Relaxed point defects in CuLiP2N4 (C2221)

Each is one defect in a periodic cell, named by the atoms that it adds and removes. Nearby atoms may have rearranged, and its site needn't be the most stable one. Unless it was free, the lattice is the bulk crystal's, which may come from another functional.

One P vacancy (Cu16Li16N64P31, charge -4, atomic moments summing to 0.9 μB), loosely relaxed in r2SCAN:
127
Lattice="6.9865 -6.9604 -6.3573 6.9865 6.9604 -6.3573 6.9865 -6.9604 6.3573" pbc="T T T"
P 13.972 -1.32 -11.125
N 12.715 -0.29 -10.872
N 14.257 -2.242 -9.828
N 10.844 1.298 -9.824
P 11.81 0.004 -9.553
N 10.801 -1.26 -9.305
N 9.221 -3.137 -8.253
N 16.108 -3.177 -8.228
N 12.729 0.241 -8.232
N 9.216 3.755 -8.198
Li 17.314 -4.925 -8.005
P 10.476 -2.153 -7.973
Li 14.006 -1.417 -7.954
Li 10.585 2.181 -8.002
Li 10.374 -4.78 -7.891
N 11.742 -3.205 -7.694
N 10.266 -1.221 -6.681
N 13.678 -4.748 -6.635
Cu 18.96 -6.89 -6.365
P 12.647 -3.496 -6.372
Cu 12.007 -0.017 -6.363
Cu 8.485 3.415 -6.35
P 9.149 -6.957 -6.34
Cu 11.935 -6.922 -6.332
Cu 15.455 -3.509 -6.339
P 9.267 0.082 -6.341
N 10.343 1.361 -6.193
N 10.115 -5.663 -6.07
N 17.149 -5.707 -6.085
N 13.67 -2.246 -6.086
N 6.703 4.718 -6.065
Cu 8.056 -2.15 -5.289
N 11.727 -3.77 -5.053
N 8.47 -0.147 -5.053
N 15.239 -7.254 -5.033
N 8.242 -7.249 -5.021
P 13.973 -8.289 -4.768
Li 13.972 -5.6 -4.768
Li 6.987 -5.507 -4.768
P 17.518 -4.768 -4.792
Li 10.51 -2.074 -4.776
P 13.973 -1.35 -4.768
Li 6.983 1.05 -4.768
P 10.533 2.16 -4.794
P 10.427 -4.768 -4.745
N 12.706 -7.255 -4.502
N 16.218 -3.771 -4.483
N 12.697 -0.346 -4.508
N 5.499 -0.155 -4.483
N 9.241 3.173 -4.496
N 9.225 -3.742 -4.394
Cu 5.907 -2.161 -4.238
N 14.258 -9.182 -3.455
N 10.796 -5.707 -3.451
N 10.839 1.255 -3.493
N 14.276 -2.246 -3.45
P 15.29 -10.428 -3.162
P 11.8 -6.978 -3.166
Cu 8.985 -6.892 -3.169
Cu 16.01 -6.922 -3.204
Cu 12.491 -3.51 -3.197
P 15.298 -3.496 -3.163
Cu 8.665 -0.652 -3.191
P 11.761 -0.03 -3.193
P 4.704 0.08 -3.194
Cu 5.488 3.416 -3.185
P 8.27 3.441 -3.21
N 7.437 -2.251 -3.072
P 8.32 -3.543 -3.009
N 10.786 -8.242 -2.911
N 7.402 -4.884 -2.893
N 14.266 -4.747 -2.901
N 10.758 -1.294 -2.881
N 3.703 -1.221 -2.853
N 7.275 2.18 -2.927
N 12.732 -6.687 -1.862
N 12.726 0.212 -1.908
N 9.378 -3.383 -1.755
N 5.631 0.351 -1.826
P 10.451 -9.18 -1.619
Li 14.232 -8.344 -1.633
P 6.993 -5.688 -1.582
P 14.001 -5.668 -1.574
P 3.494 -2.153 -1.562
P 10.508 -2.219 -1.56
Li 13.939 -1.418 -1.582
P 6.958 1.292 -1.605
Li 10.633 -4.925 -1.531
Li 6.732 -1.382 -1.546
N 11.582 -10.343 -1.424
N 15.328 -6.609 -1.352
N 8.232 -6.749 -1.27
N 11.838 -3.175 -1.308
N 4.75 -3.136 -1.282
N 8.227 0.274 -1.316
N 13.556 -11.846 -0.285
N 10.2 -8.255 -0.298
N 6.661 -4.76 -0.282
N 13.683 -4.781 -0.251
N 10.172 -1.281 -0.267
P 12.64 -10.502 -0.17
N 3.17 -1.262 -0.229
N 13.523 -9.211 -0.108
Cu 12.294 -7.614 0.009
P 9.198 -6.99 0.014
P 5.668 -3.467 -0.016
Cu 8.459 -3.512 0.001
P 12.689 -3.519 0.032
P 9.158 -0.017 -0.013
N 10.12 -5.705 0.315
N 6.701 -2.222 0.276
N 11.733 -10.701 1.214
N 8.261 -7.305 1.329
N 11.718 -3.787 1.317
N 4.792 -3.735 1.334
Li 10.448 -9.032 1.597
Li 6.986 -5.611 1.589
P 10.426 -4.801 1.616
Li 3.497 -2.127 1.599
Li 10.476 -2.127 1.581
N 9.18 -3.735 1.845
N 10.617 -5.6 3.014
Cu 8.95 -6.977 3.185
Cu 5.514 -3.514 3.178
N 7.311 -4.76 3.461
P 6.978 -5.689 4.761
N 8.23 -6.721 5.054

One interstitial N atom (Cu16Li16N65P32, charge +1), loosely relaxed in r2SCAN:
129
Lattice="6.9865 -6.9604 -6.3573 6.9865 6.9604 -6.3573 6.9865 -6.9604 6.3573" pbc="T T T"
P 13.989 -1.318 -11.144
N 12.737 -0.267 -10.911
N 14.285 -2.229 -9.834
P 11.82 -0.02 -9.6
N 10.852 -1.328 -9.397
N 12.746 0.254 -8.28
N 16.205 -3.198 -8.231
N 9.246 -3.133 -8.207
N 9.201 3.73 -8.184
Li 17.475 -4.854 -7.97
P 10.592 -2.181 -8.049
Li 14.028 -1.399 -7.975
Li 10.554 2.17 -8.027
Li 10.442 -4.829 -7.908
N 11.797 -3.251 -7.725
N 10.501 -1.152 -6.82
N 13.692 -4.776 -6.632
P 9.491 0.065 -6.488
Cu 11.974 -6.941 -6.353
P 12.678 -3.504 -6.374
Cu 15.466 -3.479 -6.363
Cu 12.183 -0.003 -6.387
P 9.175 -6.965 -6.328
Cu 8.485 -3.382 -6.349
Cu 8.46 3.43 -6.333
N 10.34 1.406 -6.192
N 10.19 -5.702 -6.072
N 17.145 -5.694 -6.11
N 13.681 -2.232 -6.092
N 6.631 -2.238 -6.019
N 15.242 -7.238 -5.054
N 11.744 -3.76 -5.058
N 8.937 -0.651 -5.113
N 8.264 -7.243 -5.016
P 13.987 -8.272 -4.766
Li 7.02 -5.593 -4.779
Li 13.986 -5.594 -4.768
P 10.487 -4.794 -4.757
P 17.451 -4.813 -4.778
Li 10.385 -2.076 -4.843
P 13.987 -1.342 -4.764
N 7.707 -0.113 -4.805
Li 6.675 1.489 -4.768
P 10.54 2.208 -4.792
P 6.692 -1.393 -4.642
N 12.717 -7.254 -4.502
N 9.203 -3.78 -4.494
N 16.202 -3.777 -4.488
N 5.358 -0.476 -4.488
N 12.728 -0.304 -4.492
N 9.246 3.19 -4.507
N 17.77 -5.727 -3.469
N 10.785 1.255 -3.499
N 14.299 -9.152 -3.436
N 10.82 -5.686 -3.433
N 7.228 -2.254 -3.383
N 14.276 -2.24 -3.442
Cu 12.533 -10.422 -3.15
P 15.309 -10.415 -3.17
Cu 9.025 -6.971 -3.171
P 11.821 -6.963 -3.168
Cu 16.004 -6.954 -3.184
Cu 5.457 -3.534 -3.16
P 8.281 -3.496 -3.176
Cu 12.493 -3.46 -3.193
P 15.292 -3.501 -3.163
Cu 9.008 -0.116 -3.22
P 11.806 0.01 -3.188
Cu 5.535 3.459 -3.22
P 8.312 3.469 -3.198
P 4.653 -0.005 -3.115
N 10.806 -8.222 -2.891
N 7.295 -4.772 -2.918
N 14.294 -4.777 -2.904
N 10.768 -1.241 -2.89
N 7.303 2.207 -2.916
N 3.648 -1.237 -2.797
N 12.771 -6.711 -1.852
N 9.212 -3.196 -1.868
N 5.7 0.28 -1.887
N 12.713 0.31 -1.87
P 10.486 -9.137 -1.59
P 6.999 -5.668 -1.611
P 14.027 -5.665 -1.571
Li 10.465 -4.858 -1.582
P 10.479 -2.176 -1.589
Li 6.928 -1.384 -1.565
Li 13.977 -1.365 -1.588
P 6.979 1.305 -1.614
Li 14.063 -8.341 -1.518
P 3.448 -2.181 -1.519
N 8.256 0.252 -1.37
N 11.742 -10.179 -1.315
N 8.268 -6.682 -1.319
N 15.319 -6.673 -1.266
N 4.764 -3.162 -1.303
N 11.744 -3.197 -1.331
N 13.69 -11.699 -0.268
N 10.176 -8.245 -0.27
N 6.667 -4.774 -0.281
N 13.673 -4.745 -0.289
N 10.177 -1.275 -0.276
N 3.174 -1.292 -0.199
Cu 11.966 -6.995 -0.052
P 12.648 -10.471 0.007
P 9.174 -6.978 0.004
P 5.695 -3.473 0.006
Cu 8.465 -3.475 -0.004
P 12.672 -3.484 -0.021
P 9.168 -0.01 -0.019
Cu 11.963 0.01 -0.027
N 10.17 -5.707 0.288
N 6.722 -2.223 0.273
N 13.673 -2.216 0.253
N 11.735 -10.76 1.326
N 8.256 -7.27 1.319
N 11.768 -3.817 1.307
N 4.813 -3.717 1.355
Li 10.503 -2.139 1.53
Li 10.527 -9.033 1.637
Li 7.03 -5.586 1.606
P 10.464 -4.797 1.598
Li 3.512 -2.096 1.628
N 9.223 -3.74 1.855
N 10.708 -5.66 2.953
Cu 8.908 -6.971 3.19
N 7.332 -4.732 3.469
P 7.007 -5.641 4.78
N 8.251 -6.681 5.069

One interstitial N atom (Cu16Li16N65P32, charge -1), loosely relaxed in r2SCAN:
129
Lattice="6.9865 -6.9604 -6.3573 6.9865 6.9604 -6.3573 6.9865 -6.9604 6.3573" pbc="T T T"
P 13.965 -1.31 -11.14
N 12.696 -0.284 -10.866
N 14.343 -2.193 -9.828
N 10.797 1.335 -9.81
P 11.761 0.043 -9.567
N 10.667 -1.158 -9.362
N 16.222 -3.277 -8.234
N 9.284 -3.192 -8.241
N 12.677 0.302 -8.236
N 9.191 3.812 -8.24
Li 13.967 -1.283 -8.057
Li 17.493 -4.904 -7.962
P 10.503 -2.079 -8.044
Li 10.461 2.14 -7.96
Li 10.62 -4.781 -7.857
N 11.926 -2.894 -7.934
N 13.641 -4.615 -6.721
N 10.17 -1.216 -6.715
P 12.773 -3.221 -6.582
Cu 11.956 -6.944 -6.363
Cu 8.535 -3.535 -6.381
Cu 15.505 -3.484 -6.353
P 9.164 0.012 -6.392
Cu 11.949 -0.002 -6.363
Cu 8.466 3.488 -6.38
P 16.121 -6.917 -6.349
N 13.912 -2.064 -6.267
N 17.17 -5.684 -6.075
N 6.704 -2.224 -6.089
N 10.164 1.286 -6.119
N 10.142 -5.716 -6.018
N 11.695 -3.206 -5.457
N 8.217 -7.243 -5.067
N 15.176 -7.19 -5.056
N 8.276 -0.299 -5.05
P 13.95 -8.249 -4.763
Li 7.006 -5.581 -4.759
Li 13.58 -5.428 -4.78
P 17.472 -4.761 -4.776
Li 10.352 -2.063 -4.849
P 7 -1.317 -4.775
P 14.016 -1.294 -4.837
Li 7.002 1.357 -4.798
P 10.485 2.16 -4.792
P 10.404 -4.972 -4.576
N 12.643 -7.283 -4.481
N 11.844 -4.294 -4.531
N 9.178 -3.849 -4.463
N 16.225 -3.729 -4.509
N 5.737 -0.281 -4.498
N 12.732 -0.287 -4.534
N 9.221 3.184 -4.525
N 14.3 -9.162 -3.453
N 14.238 -2.25 -3.537
N 10.79 1.245 -3.488
N 7.297 -2.2 -3.448
N 3.811 1.284 -3.441
N 10.543 -5.958 -3.304
Cu 5.562 3.521 -3.316
Cu 12.505 -10.441 -3.176
P 15.307 -10.432 -3.179
Cu 8.832 -7.024 -3.166
Cu 15.911 -6.908 -3.202
Cu 5.496 -3.471 -3.164
P 8.279 -3.484 -3.166
P 15.276 -3.475 -3.212
P 4.813 0.014 -3.179
Cu 8.993 0.035 -3.179
P 11.804 -0.021 -3.215
P 8.317 3.468 -3.203
P 11.732 -7.061 -3.138
N 7.291 2.209 -2.968
N 10.846 -8.401 -2.907
N 14.334 -4.766 -2.904
N 7.255 -4.733 -2.885
Cu 12.516 -3.577 -2.914
N 3.813 -1.253 -2.909
N 10.785 -1.271 -2.914
N 12.692 -6.693 -1.865
N 5.718 0.317 -1.855
N 12.712 0.287 -1.885
N 9.194 -3.182 -1.849
P 10.478 -9.204 -1.574
Li 13.98 -8.331 -1.588
P 6.958 -5.639 -1.575
P 13.951 -5.648 -1.604
Li 10.465 -4.851 -1.574
P 3.485 -2.149 -1.596
P 10.449 -2.14 -1.586
Li 13.981 -1.391 -1.63
Li 6.995 -1.335 -1.586
P 6.974 1.371 -1.612
N 11.748 -10.22 -1.286
N 8.224 -6.653 -1.293
N 15.2 -6.676 -1.317
N 4.742 -3.184 -1.315
N 8.241 0.347 -1.323
N 11.693 -3.159 -1.249
N 13.693 -11.723 -0.262
N 10.166 -8.237 -0.3
N 6.665 -4.735 -0.263
N 13.645 -4.747 -0.282
N 3.185 -1.264 -0.273
N 10.131 -1.231 -0.278
P 12.687 -10.456 0.011
P 9.175 -6.958 -0.002
Cu 11.971 -6.964 0.005
P 5.667 -3.466 0.001
Cu 8.458 -3.465 0.007
P 12.65 -3.475 0.009
P 2.173 0 -0.003
Cu 11.955 0.007 -0.022
N 10.204 -5.706 0.269
N 6.675 -2.201 0.272
N 13.669 -2.223 0.27
N 11.767 -10.711 1.327
N 4.76 -3.767 1.317
N 11.736 -3.768 1.315
N 8.3 -7.203 1.351
Li 10.496 -9.047 1.583
Li 7 -5.573 1.597
P 10.48 -4.8 1.588
Li 3.501 -2.127 1.574
Li 10.46 -2.1 1.555
N 9.21 -3.777 1.843
Cu 9.009 -6.936 3.192
N 7.307 -4.73 3.463
P 6.996 -5.65 4.763
N 8.251 -6.689 5.026

One interstitial N atom (Cu16Li16N65P32, charge -3), loosely relaxed in r2SCAN:
129
Lattice="6.9865 -6.9604 -6.3573 6.9865 6.9604 -6.3573 6.9865 -6.9604 6.3573" pbc="T T T"
P 13.976 -1.349 -11.183
N 12.718 -0.324 -10.883
N 14.255 -2.239 -9.867
N 10.879 1.205 -9.809
Cu 12.519 -3.466 -9.537
P 11.847 -0.061 -9.542
N 10.805 -1.301 -9.282
N 9.206 -3.167 -8.207
N 16.097 -3.072 -8.171
N 12.76 0.232 -8.234
N 9.364 3.619 -8.239
Li 10.469 -4.835 -7.956
Li 14.158 -1.427 -7.979
Li 17.695 -4.909 -7.874
P 10.479 -2.151 -7.94
Li 10.656 2.068 -7.922
N 11.731 -3.201 -7.673
N 10.183 -1.205 -6.661
N 13.67 -4.701 -6.608
Cu 15.543 -3.704 -6.395
Cu 8.456 -3.466 -6.375
Cu 12.194 -0.375 -6.386
P 9.149 0.07 -6.395
Cu 8.607 3.131 -6.363
Cu 11.939 -6.937 -6.333
P 12.647 -3.442 -6.343
N 17.245 -5.812 -6.131
N 10.146 -5.693 -6.114
N 13.575 -2.111 -6.073
N 9.94 1.424 -6.133
N 8.238 -7.256 -5.081
N 11.709 -3.762 -5.056
N 8.222 -0.294 -5.091
N 15.252 -7.222 -5.01
Li 6.958 -5.612 -4.809
P 17.533 -4.941 -4.804
P 10.452 -4.78 -4.799
Li 10.477 -2.059 -4.758
P 6.967 -1.276 -4.774
N 11.972 0.678 -4.788
Li 7.05 1.411 -4.76
P 13.976 -8.239 -4.745
Li 14.053 -5.528 -4.747
P 14.075 -1.394 -4.653
P 10.706 1.921 -4.703
N 12.698 -7.215 -4.481
N 16.161 -4.175 -4.546
N 9.183 -3.754 -4.526
N 5.727 -0.221 -4.484
N 9.285 3.235 -4.477
N 15.167 -2.124 -3.732
N 12.923 -1.237 -3.585
N 10.745 -5.674 -3.48
N 7.252 -2.209 -3.472
N 14.276 -9.125 -3.423
P 11.744 0.016 -3.298
Cu 12.438 -10.383 -3.161
P 15.267 -10.41 -3.165
Cu 8.967 -6.952 -3.234
Cu 16.003 -6.973 -3.159
P 11.753 -6.926 -3.175
P 15.452 -3.573 -3.21
Cu 5.469 -3.454 -3.2
P 8.254 -3.483 -3.209
Cu 12.565 -3.267 -3.183
P 4.788 0.016 -3.175
Cu 8.897 0.05 -3.193
N 10.47 1.315 -3.201
P 8.349 3.477 -3.233
N 7.247 -4.757 -2.964
N 10.753 -8.18 -2.858
N 14.186 -4.593 -2.893
N 3.847 -1.283 -2.915
N 10.574 -1.209 -2.906
N 7.286 2.236 -2.882
N 12.66 -6.6 -1.861
N 9.162 -3.238 -1.888
N 12.538 0.548 -1.854
Li 13.934 -1.327 -1.829
N 5.679 0.337 -1.841
Li 13.909 -8.28 -1.579
P 6.981 -5.632 -1.616
P 13.942 -5.582 -1.607
Li 10.436 -4.845 -1.605
P 3.525 -2.185 -1.603
P 10.408 -2.165 -1.641
Li 6.934 -1.359 -1.588
P 6.973 1.34 -1.575
P 10.411 -9.078 -1.538
N 15.187 -6.659 -1.375
N 8.29 -6.608 -1.367
N 11.702 -10.093 -1.291
N 11.669 -3.212 -1.331
N 4.832 -3.136 -1.309
N 8.172 0.265 -1.263
N 13.688 -11.63 -0.266
N 6.703 -4.695 -0.33
N 13.651 -4.717 -0.27
N 3.146 -1.263 -0.325
N 10.092 -1.35 -0.264
N 10.098 -8.187 -0.195
Cu 12.011 -0.068 -0.051
P 2.143 0.002 -0.056
P 12.634 -10.405 0.012
P 9.096 -6.888 0.025
Cu 11.917 -6.911 0.016
P 5.702 -3.45 0.03
Cu 8.468 -3.466 0.017
P 12.632 -3.444 -0.034
P 9.157 -0.04 -0.012
N 13.599 -2.158 0.184
N 13.602 -9.122 0.274
N 10.143 -5.646 0.278
N 6.716 -2.177 0.295
N 11.722 -10.763 1.315
N 8.047 -7.041 1.257
N 11.74 -3.753 1.315
N 4.778 -3.701 1.328
Li 6.791 -5.5 1.551
P 10.467 -4.761 1.598
Li 3.453 -2.167 1.574
Li 10.49 -2.112 1.58
Li 10.187 -9.134 1.659
N 9.219 -3.719 1.885
N 10.741 -5.691 2.906
Cu 8.941 -6.885 3.135
N 7.275 -4.691 3.452
P 6.903 -5.593 4.756
N 8.187 -6.64 5.011

One interstitial N atom (Cu16Li16N65P32, charge -2, atomic moments summing to 0.9 μB), loosely relaxed in r2SCAN:
129
Lattice="6.9865 -6.9604 -6.3573 6.9865 6.9604 -6.3573 6.9865 -6.9604 6.3573" pbc="T T T"
P 13.989 -1.356 -11.177
N 12.716 -0.347 -10.895
N 14.26 -2.25 -9.86
N 10.89 1.205 -9.815
P 11.851 -0.065 -9.55
Cu 12.521 -3.465 -9.531
N 10.804 -1.298 -9.284
N 9.2 -3.154 -8.201
N 16.109 -3.089 -8.172
N 12.767 0.233 -8.244
N 9.358 3.612 -8.236
Li 10.465 -4.829 -7.954
Li 14.16 -1.419 -7.978
Li 17.677 -4.9 -7.872
P 10.476 -2.142 -7.941
Li 10.67 2.066 -7.941
N 11.728 -3.191 -7.672
N 10.186 -1.182 -6.661
N 13.671 -4.694 -6.613
Cu 15.544 -3.709 -6.393
Cu 8.459 -3.467 -6.374
Cu 12.188 -0.357 -6.396
P 9.135 0.076 -6.405
Cu 11.933 -6.935 -6.333
P 12.645 -3.436 -6.344
Cu 8.622 3.139 -6.336
N 17.248 -5.813 -6.133
N 10.145 -5.695 -6.116
N 13.569 -2.102 -6.073
N 9.915 1.453 -6.14
N 8.244 -7.258 -5.072
N 11.71 -3.762 -5.056
N 8.212 -0.273 -5.097
N 15.25 -7.226 -5.007
Li 6.961 -5.614 -4.806
Li 14.048 -5.529 -4.75
P 17.535 -4.939 -4.805
P 10.452 -4.781 -4.8
Li 10.477 -2.067 -4.77
P 6.96 -1.272 -4.78
N 11.959 0.681 -4.79
Li 7.002 1.407 -4.765
P 13.971 -8.24 -4.744
P 14.082 -1.394 -4.657
P 10.698 1.926 -4.71
N 12.694 -7.217 -4.485
N 16.158 -4.183 -4.544
N 9.185 -3.749 -4.526
N 5.72 -0.223 -4.483
N 9.287 3.229 -4.472
N 15.166 -2.127 -3.734
N 12.927 -1.233 -3.589
N 10.744 -5.674 -3.48
N 7.286 -2.169 -3.457
N 14.262 -9.13 -3.421
P 11.761 0.007 -3.3
Cu 12.428 -10.394 -3.165
P 15.266 -10.406 -3.163
Cu 16.009 -6.972 -3.163
Cu 8.969 -6.946 -3.23
P 11.749 -6.929 -3.18
P 15.448 -3.578 -3.213
Cu 5.481 -3.45 -3.2
P 8.263 -3.474 -3.206
Cu 12.55 -3.267 -3.188
P 4.781 0.016 -3.172
Cu 8.948 0.014 -3.176
N 10.448 1.291 -3.203
P 8.346 3.468 -3.221
N 7.243 -4.738 -2.966
N 10.752 -8.186 -2.863
N 14.175 -4.588 -2.896
N 3.84 -1.283 -2.912
N 10.573 -1.209 -2.908
N 7.302 2.209 -2.892
N 12.654 -6.604 -1.864
N 9.169 -3.238 -1.882
N 12.532 0.553 -1.858
Li 13.933 -1.329 -1.823
N 5.677 0.335 -1.839
Li 13.906 -8.283 -1.581
P 6.985 -5.625 -1.622
P 13.931 -5.587 -1.62
Li 10.443 -4.849 -1.604
P 3.522 -2.185 -1.602
P 10.411 -2.171 -1.629
Li 6.91 -1.363 -1.568
P 6.967 1.338 -1.57
P 10.414 -9.078 -1.539
N 8.293 -6.598 -1.37
N 15.186 -6.648 -1.386
N 11.707 -10.093 -1.294
N 11.683 -3.197 -1.329
N 4.829 -3.136 -1.309
N 8.169 0.259 -1.26
N 13.686 -11.635 -0.264
N 6.699 -4.698 -0.329
N 13.653 -4.728 -0.277
N 3.134 -1.276 -0.318
N 10.098 -1.346 -0.264
N 10.095 -8.187 -0.199
Cu 12.009 -0.07 -0.054
P 2.141 0 -0.053
P 12.635 -10.406 0.012
P 9.097 -6.884 0.022
Cu 11.913 -6.913 0.015
P 5.701 -3.451 0.029
Cu 8.468 -3.468 0.021
P 12.644 -3.451 -0.032
P 9.156 -0.041 -0.005
N 13.663 -2.195 0.189
N 13.609 -9.126 0.278
N 10.146 -5.644 0.281
N 6.713 -2.181 0.298
N 11.721 -10.755 1.316
N 8.046 -7.039 1.256
N 11.749 -3.752 1.314
N 4.772 -3.706 1.329
Li 6.796 -5.498 1.551
P 10.468 -4.758 1.6
Li 3.46 -2.156 1.582
Li 10.491 -2.11 1.583
Li 10.191 -9.132 1.656
N 9.222 -3.714 1.889
N 10.742 -5.687 2.909
Cu 8.939 -6.888 3.135
N 7.276 -4.691 3.453
P 6.906 -5.592 4.757
N 8.182 -6.646 5.014

One interstitial Cu atom (Cu17Li16N64P32, charge +1), loosely relaxed in r2SCAN:
129
Lattice="6.9865 -6.9604 -6.3573 6.9865 6.9604 -6.3573 6.9865 -6.9604 6.3573" pbc="T T T"
P 13.979 -1.332 -11.137
N 12.717 -0.304 -10.861
N 14.266 -2.243 -9.818
N 10.801 1.257 -9.822
Cu 12.483 -3.433 -9.565
P 11.799 -0.013 -9.546
N 10.784 -1.275 -9.277
N 9.228 -3.215 -8.234
N 16.215 -3.198 -8.234
N 12.713 0.257 -8.22
N 9.229 3.743 -8.23
Li 10.492 -4.87 -7.957
P 10.484 -2.187 -7.973
Li 13.994 -1.39 -7.957
Li 10.477 2.097 -7.967
Li 17.508 -4.849 -7.943
N 11.763 -3.201 -7.695
N 13.697 -4.749 -6.657
N 10.16 -1.285 -6.642
Cu 8.495 -3.499 -6.373
P 12.688 -3.496 -6.383
Cu 15.489 -3.486 -6.374
P 9.17 0.006 -6.381
Cu 8.483 3.476 -6.373
Cu 12.016 0.086 -6.338
N 10.19 -5.723 -6.103
N 17.173 -5.713 -6.104
N 13.695 -2.228 -6.089
N 10.196 1.255 -6.103
N 15.267 -7.278 -5.051
N 11.777 -3.824 -5.057
N 8.232 -0.266 -5.054
N 8.265 -7.273 -5.044
Cu 11.088 -1.905 -4.991
P 13.993 -8.293 -4.784
Li 7.004 -5.614 -4.79
Li 13.996 -5.606 -4.785
P 10.479 -4.83 -4.783
P 17.475 -4.811 -4.787
P 6.953 -1.322 -4.8
P 14.017 -1.321 -4.774
Li 6.87 1.383 -4.813
P 10.497 2.174 -4.795
N 12.729 -7.261 -4.517
N 9.194 -3.83 -4.511
N 16.213 -3.781 -4.515
N 5.7 -0.309 -4.509
N 12.762 -0.258 -4.492
N 9.24 3.214 -4.52
Li 9.204 -1.516 -3.891
N 14.288 -9.192 -3.464
N 10.795 -5.717 -3.463
N 7.366 -2.202 -3.48
N 14.297 -2.224 -3.458
N 10.767 1.246 -3.471
Cu 8.851 0.611 -3.251
Cu 9.01 -6.982 -3.191
P 11.81 -6.978 -3.198
Cu 15.994 -6.987 -3.193
Cu 5.474 -3.554 -3.181
P 8.284 -3.553 -3.192
Cu 12.513 -3.513 -3.186
P 15.301 -3.496 -3.193
P 4.788 -0.016 -3.184
P 11.816 0.007 -3.177
P 8.319 3.48 -3.197
N 10.805 -8.244 -2.927
N 7.253 -4.768 -2.913
N 14.292 -4.761 -2.928
N 3.798 -1.286 -2.917
N 10.863 -1.31 -2.931
N 7.358 2.154 -2.937
N 12.724 -6.688 -1.879
N 9.226 -3.212 -1.897
N 5.715 0.277 -1.873
N 12.709 0.299 -1.856
P 10.5 -9.138 -1.609
Li 13.987 -8.345 -1.613
P 6.989 -5.679 -1.59
P 13.985 -5.657 -1.613
Li 10.5 -4.883 -1.605
P 3.503 -2.187 -1.6
P 10.508 -2.204 -1.6
Li 6.981 -1.392 -1.601
Li 13.984 -1.38 -1.599
P 6.983 1.286 -1.588
N 11.76 -10.173 -1.337
N 8.266 -6.69 -1.336
N 15.252 -6.683 -1.342
N 4.776 -3.21 -1.332
N 11.753 -3.236 -1.326
N 8.235 0.248 -1.315
N 13.691 -11.713 -0.28
N 10.201 -8.238 -0.292
N 6.698 -4.77 -0.28
N 13.69 -4.76 -0.292
N 3.202 -1.289 -0.284
N 10.202 -1.276 -0.312
P 12.673 -10.458 -0.018
P 9.195 -6.974 -0.019
Cu 11.974 -6.979 -0.032
P 5.697 -3.495 -0.014
Cu 8.493 -3.483 -0.024
P 12.68 -3.501 -0.012
P 2.193 -0.027 -0.011
Cu 4.989 -0.019 -0.009
P 9.182 -0.021 -0.019
Cu 11.977 -0.015 -0.001
N 13.675 -9.184 0.25
N 10.193 -5.704 0.253
N 6.705 -2.234 0.256
N 13.675 -2.228 0.257
N 11.756 -10.74 1.301
N 8.289 -7.26 1.304
N 4.784 -3.781 1.307
N 11.77 -3.795 1.312
Li 10.49 -9.082 1.574
Li 7.049 -5.586 1.581
P 10.489 -4.81 1.575
Li 3.524 -2.111 1.574
Li 10.487 -2.12 1.567
N 9.226 -3.779 1.839
N 10.781 -5.708 2.895
Cu 8.997 -6.971 3.176
Cu 5.521 -3.485 3.162
P 8.309 -3.497 3.161
N 7.308 -4.762 3.44
P 7.005 -5.653 4.762
N 8.256 -6.696 5.033
